Relaxed surfaces of Ta27WN40Si8Zn (R3m)

Miller indices refer to the conventional cell with roughly a = 5.9 Å, c = 82.2 Å. A slab's termination, or an adsorbate's site, needn't be the most stable one. Unless it was free, the lattice is the bulk crystal's, which may come from another functional.

A (01-12) slab (120 N, 24 Si, 81 Ta, 3 W and 3 Zn atoms), relaxed in r2SCAN with the first 124 atoms held:
231
Lattice="5.872 0 0 0 28.0803 0 0 0 31.6084" pbc="T T F"
Ta 0 7.978 11.892
Ta 2.936 7.953 11.883
N 0 22.962 12.001
N 2.936 22.96 11.999
Ta 1.471 18.571 12.323
Ta 4.401 18.571 12.323
N 0 25.824 12.349
N 2.936 25.824 12.349
Zn 2.936 13.008 12.498
N 0 0.604 12.697
N 2.936 0.603 12.697
N 2.936 14.949 12.734
N 0 14.981 12.741
Ta 1.464 21.425 12.666
Ta 4.408 21.425 12.666
N 0 3.465 13.045
N 2.936 3.464 13.046
Ta 1.468 24.291 13.017
Ta 4.404 24.291 13.017
N 1.518 11.443 13.132
N 4.354 11.443 13.132
N 0 6.323 13.393
N 2.936 6.314 13.394
Ta 1.468 27.154 13.365
Ta 4.404 27.154 13.365
Ta 1.468 1.938 13.713
Ta 4.404 1.938 13.713
N 2.936 9.021 13.708
N 0 9.127 13.734
Si 1.427 15.44 13.672
Si 4.445 15.44 13.672
Si 0 10.804 13.938
N 1.467 17.113 13.852
N 4.405 17.113 13.852
Si 2.936 10.655 13.952
Ta 1.468 4.807 14.062
Ta 4.404 4.807 14.062
N 1.467 19.796 14.178
N 4.405 19.796 14.178
Ta 1.463 7.672 14.408
Ta 4.409 7.672 14.408
N 1.466 22.653 14.526
N 4.406 22.653 14.526
W 0 18.278 14.847
Ta 2.936 18.265 14.841
N 1.468 25.517 14.873
N 4.404 25.517 14.873
N 1.468 0.296 15.221
N 4.404 0.296 15.221
Ta 0 21.114 15.192
Ta 2.936 21.118 15.197
N 1.466 14.674 15.261
N 4.406 14.674 15.261
Ta 0 23.983 15.541
Ta 2.936 23.984 15.54
N 1.469 3.157 15.569
N 4.403 3.157 15.569
N 2.936 11.038 15.674
N 0 11.126 15.743
N 1.47 6.007 15.915
N 4.402 6.007 15.915
Ta 0 26.847 15.889
Ta 2.936 26.847 15.889
Si 0 15.142 16.125
Ta 0 1.63 16.237
Ta 2.936 1.631 16.237
Si 2.936 15.119 16.17
N 1.457 8.711 16.251
N 4.415 8.711 16.251
Si 1.496 10.354 16.428
Si 4.376 10.354 16.428
N 0 16.806 16.374
N 2.936 16.796 16.374
Ta 0 4.494 16.585
Ta 2.936 4.5 16.586
N 0 19.489 16.7
N 2.936 19.503 16.703
Ta 0 7.339 16.931
Ta 2.936 7.364 16.94
N 0 22.346 17.047
N 2.936 22.348 17.049
Ta 1.465 17.957 17.371
Ta 4.408 17.957 17.371
N 0 25.21 17.397
N 2.936 25.21 17.397
Zn 0 12.394 17.546
Ta 1.472 20.811 17.714
Ta 4.4 20.811 17.714
N 0 28.07 17.745
N 2.936 28.07 17.745
N 0 14.335 17.782
N 2.936 14.367 17.789
N 0 2.85 18.094
N 2.936 2.851 18.093
Ta 1.468 23.677 18.065
Ta 4.404 23.677 18.065
N 1.418 10.829 18.181
N 4.454 10.829 18.181
N 0 5.7 18.442
N 2.936 5.709 18.441
Ta 1.468 26.54 18.413
Ta 4.404 26.54 18.413
Si 1.509 14.826 18.72
Si 4.363 14.826 18.72
Ta 1.468 1.324 18.761
Ta 4.404 1.324 18.761
N 0 8.407 18.756
N 2.936 8.513 18.782
N 1.469 16.499 18.9
N 4.403 16.499 18.9
Si 0 10.041 19
Si 2.936 10.19 18.986
Ta 1.468 4.193 19.11
Ta 4.404 4.193 19.11
N 1.469 19.182 19.226
N 4.403 19.182 19.226
Ta 1.473 7.058 19.456
Ta 4.399 7.058 19.456
N 1.47 22.039 19.574
N 4.402 22.039 19.574
Ta 0 17.651 19.889
W 2.936 17.664 19.895
N 1.468 24.903 19.921
N 4.404 24.903 19.921
Zn 0 13.541 7.911
N 0 15.436 7.933
N 2.936 15.476 7.891
N 1.392 12.008 8.278
N 4.48 12.008 8.278
Si 1.506 15.975 8.547
Si 4.366 15.975 8.547
N 0 9.456 8.651
N 2.936 9.656 8.798
Si 0 11.224 8.845
Si 2.936 11.503 8.757
N 1.514 17.743 8.834
N 4.358 17.743 8.834
N 1.485 20.375 9.325
N 4.387 20.375 9.325
Ta 1.494 8.414 9.44
Ta 4.379 8.414 9.44
Ta 0 18.854 9.637
W 2.936 18.851 9.674
N 1.467 23.233 9.671
N 4.405 23.233 9.671
N 1.468 26.1 10.011
N 4.404 26.1 10.011
Ta 0 21.728 10.104
Ta 2.936 21.714 10.099
N 1.463 15.333 10.305
N 4.409 15.333 10.305
N 1.468 0.896 10.363
N 4.404 0.896 10.363
Ta 0 24.593 10.43
Ta 2.936 24.591 10.43
N 1.467 3.775 10.705
N 4.405 3.775 10.705
N 0 11.561 10.659
N 1.466 6.698 10.819
N 4.406 6.698 10.819
N 2.936 11.72 10.751
Ta 0 27.453 10.785
Ta 2.936 27.453 10.785
Si 2.936 15.761 11.039
Ta 0 2.233 11.136
Ta 2.936 2.231 11.136
Si 0 15.739 11.103
N 1.48 9.334 11.193
N 4.392 9.334 11.193
N 0 17.481 11.291
N 2.936 17.484 11.275
Si 1.453 11.025 11.37
Si 4.419 11.025 11.37
Ta 0 5.102 11.454
Ta 2.936 5.095 11.456
N 0 20.123 11.673
N 2.936 20.115 11.683
Ta 0 20.517 20.24
Ta 2.936 20.52 20.248
N 1.461 14.13 20.3
N 4.411 14.13 20.3
N 1.469 27.76 20.27
N 4.403 27.76 20.27
N 1.468 2.519 20.6
N 4.404 2.519 20.6
Ta 0 23.377 20.597
Ta 2.936 23.378 20.591
N 0 10.355 20.68
N 2.936 10.405 20.696
Ta 0 26.23 20.94
N 1.469 5.373 20.953
N 4.403 5.373 20.953
Si 0 14.664 20.99
Ta 2.936 26.23 20.953
Ta 0 0.993 21.287
Ta 2.936 0.995 21.284
Si 2.936 14.393 21.478
N 2.936 16.232 21.493
Ta 0 3.829 21.585
Ta 2.936 3.828 21.588
N 1.472 8.046 21.574
N 4.4 8.046 21.574
Si 1.469 9.852 21.596
Si 4.403 9.852 21.596
N 0 18.917 21.724
N 2.936 18.933 21.73
N 0 16.154 21.768
Ta 0 6.643 21.976
Ta 2.936 6.641 21.985
N 0 21.772 22.068
N 2.936 21.756 22.078
Ta 1.543 17.466 22.397
Ta 4.329 17.466 22.397
N 0 24.606 22.421
N 2.936 24.617 22.428
Ta 1.413 20.256 22.77
Ta 4.459 20.256 22.77
N 0 27.471 22.774
N 2.936 27.472 22.78
N 0 2.239 23.139
N 2.936 2.243 23.135
Ta 1.498 23.091 23.116
Ta 4.374 23.091 23.116
N 0 4.987 23.402
N 2.936 4.981 23.414
Ta 1.436 25.927 23.472
Ta 4.436 25.927 23.472
Ta 1.478 0.718 23.79
Ta 4.394 0.718 23.79
Ta 1.463 3.665 23.997
Ta 4.409 3.665 23.997
